Relaxed structures: Ru(0001) on BeAl2O4(100) (olivine structure)

The metal film is strained to fit the substrate, and the learned potential PET-MAD placed it. DFT then relaxed the substrate's upper half and the film's two nearest planes, with the rest of the film rigid.

The substrate's slab alone (32 Al, 16 Be and 64 O atoms), relaxed in r2SCAN+rVV10:
112
Lattice="-5.464 4.4155 0 -10.9279 -8.831 0 0 0 27.5981" pbc="T T F"
O -13.579 -5.5 5.5
O -11.011 -5.501 5.5
O -8.115 -5.5 5.5
Al -15.027 -4.686 5.519
Al -9.563 -4.686 5.519
O -11.011 -1.085 5.5
O -8.115 -1.085 5.5
O -5.548 -1.085 5.5
O -2.651 -1.085 5.5
Al -9.563 -0.271 5.519
Al -4.099 -0.271 5.519
O -5.548 3.33 5.5
Be -12.295 -4.747 6.069
Be -6.831 -4.747 6.069
Be -6.831 -0.331 6.069
Be -1.367 -0.331 6.069
O -12.295 -7.661 6.333
O -12.295 -3.246 6.333
O -6.831 -3.246 6.333
O -6.831 1.17 6.333
O -9.563 -7.681 6.449
O -9.563 -3.266 6.449
O -4.099 -3.266 6.449
O -4.099 1.15 6.449
Al -13.592 -6.652 7.04
Al -10.998 -6.652 7.04
Al -13.592 -2.237 7.04
Al -10.998 -2.237 7.04
Al -8.128 -2.237 7.04
Al -5.534 -2.237 7.04
Al -8.128 2.179 7.04
Al -5.534 2.179 7.04
O -12.295 -5.509 7.7
O -6.831 -5.509 7.7
O -6.831 -1.093 7.7
O -1.367 -1.093 7.7
O -9.563 -5.653 7.851
O -9.563 -1.238 7.851
O -4.099 -1.238 7.851
O -4.099 3.178 7.851
Be -15.027 -4.114 8.078
Be -9.563 -4.114 8.078
Be -9.563 0.302 8.078
Be -4.099 0.302 8.078
O -10.833 -7.742 8.639
O -13.757 -3.327 8.64
O -10.833 -3.327 8.639
O -8.293 -3.327 8.64
O -5.369 -3.327 8.639
O -8.293 1.089 8.64
O -5.369 1.089 8.639
O -2.829 1.089 8.64
Al -12.294 -4.392 9.202
Al -6.83 -4.392 9.202
Al -6.83 0.024 9.202
Al -1.366 0.024 9.202
Al -9.563 -6.605 9.655
Al -9.563 -2.189 9.655
Al -4.099 -2.189 9.655
Al -4.099 2.226 9.655
O -13.565 -5.536 10.2
O -11.025 -5.537 10.2
O -8.101 -5.536 10.2
O -11.025 -1.121 10.2
O -8.101 -1.121 10.2
O -5.561 -1.121 10.2
O -2.637 -1.121 10.2
O -5.561 3.295 10.2
Be -12.295 -6.324 10.757
Be -12.295 -1.909 10.757
Be -6.831 -1.909 10.757
Be -6.831 2.507 10.757
O -12.295 -3.447 10.988
O -6.831 -3.447 10.988
O -6.831 0.968 10.988
O -1.367 0.968 10.988
O -9.563 -7.722 11.143
O -9.563 -3.306 11.143
O -4.099 -3.306 11.143
O -4.099 1.109 11.143
Al -16.325 -4.448 11.8
Al -13.728 -4.448 11.8
Al -10.861 -4.448 11.8
Al -8.264 -4.448 11.8
Al -10.861 -0.033 11.8
Al -8.264 -0.033 11.8
Al -5.397 -0.033 11.8
Al -2.801 -0.033 11.8
O -12.295 -5.476 12.393
O -6.831 -5.476 12.393
O -6.831 -1.06 12.393
O -1.367 -1.06 12.393
O -15.027 -5.458 12.506
O -9.563 -5.458 12.506
O -9.563 -1.042 12.506
O -4.099 -1.042 12.506
Be -9.563 -6.958 12.776
Be -9.563 -2.543 12.776
Be -4.099 -2.542 12.776
Be -4.099 1.873 12.776
O -10.847 -7.712 13.341
Al -12.295 -6.898 13.319
O -13.743 -3.297 13.341
O -10.847 -3.296 13.341
O -8.279 -3.297 13.341
O -5.383 -3.296 13.341
Al -12.295 -2.482 13.319
Al -6.831 -2.482 13.319
O -8.279 1.119 13.341
O -5.383 1.119 13.341
O -2.815 1.119 13.341
Al -6.831 1.933 13.319

The strained film alone (60 Ru atoms), relaxed in r2SCAN+rVV10:
60
Lattice="-5.464 4.4155 0 -10.9279 -8.831 0 0 0 27.5981" pbc="T T F"
Ru -10.723 -7.333 15.697
Ru -13.273 -6.45 15.697
Ru -8.538 -5.567 15.697
Ru -11.087 -4.684 15.697
Ru -13.637 -3.801 15.697
Ru -6.352 -3.801 15.697
Ru -8.902 -2.918 15.697
Ru -11.452 -2.035 15.697
Ru -4.166 -2.035 15.697
Ru -6.716 -1.151 15.697
Ru -9.266 -0.268 15.697
Ru -1.981 -0.268 15.697
Ru -4.531 0.615 15.697
Ru -7.08 1.498 15.697
Ru -4.895 3.264 15.697
Ru -12.279 -7.645 17.731
Ru -10.093 -5.879 17.731
Ru -12.643 -4.996 17.731
Ru -15.193 -4.113 17.731
Ru -7.908 -4.113 17.731
Ru -10.458 -3.229 17.731
Ru -13.007 -2.346 17.731
Ru -5.722 -2.346 17.731
Ru -8.272 -1.463 17.731
Ru -10.822 -0.58 17.731
Ru -3.537 -0.58 17.731
Ru -6.086 0.303 17.731
Ru -8.636 1.186 17.731
Ru -3.901 2.069 17.731
Ru -6.451 2.952 17.731
Ru -10.725 -7.324 19.847
Ru -13.275 -6.441 19.847
Ru -8.54 -5.558 19.847
Ru -11.09 -4.675 19.847
Ru -13.64 -3.792 19.847
Ru -6.354 -3.792 19.847
Ru -8.904 -2.909 19.847
Ru -11.454 -2.026 19.847
Ru -4.169 -2.026 19.847
Ru -6.718 -1.143 19.847
Ru -9.268 -0.259 19.847
Ru -1.983 -0.259 19.847
Ru -4.533 0.624 19.847
Ru -7.083 1.507 19.847
Ru -4.897 3.273 19.847
Ru -12.304 -7.619 21.975
Ru -10.118 -5.852 21.975
Ru -12.668 -4.969 21.975
Ru -15.218 -4.086 21.975
Ru -7.933 -4.086 21.975
Ru -10.483 -3.203 21.975
Ru -13.032 -2.32 21.975
Ru -5.747 -2.32 21.975
Ru -8.297 -1.437 21.975
Ru -10.847 -0.554 21.975
Ru -3.561 -0.554 21.975
Ru -6.111 0.329 21.975
Ru -8.661 1.212 21.975
Ru -3.926 2.095 21.975
Ru -6.476 2.979 21.975
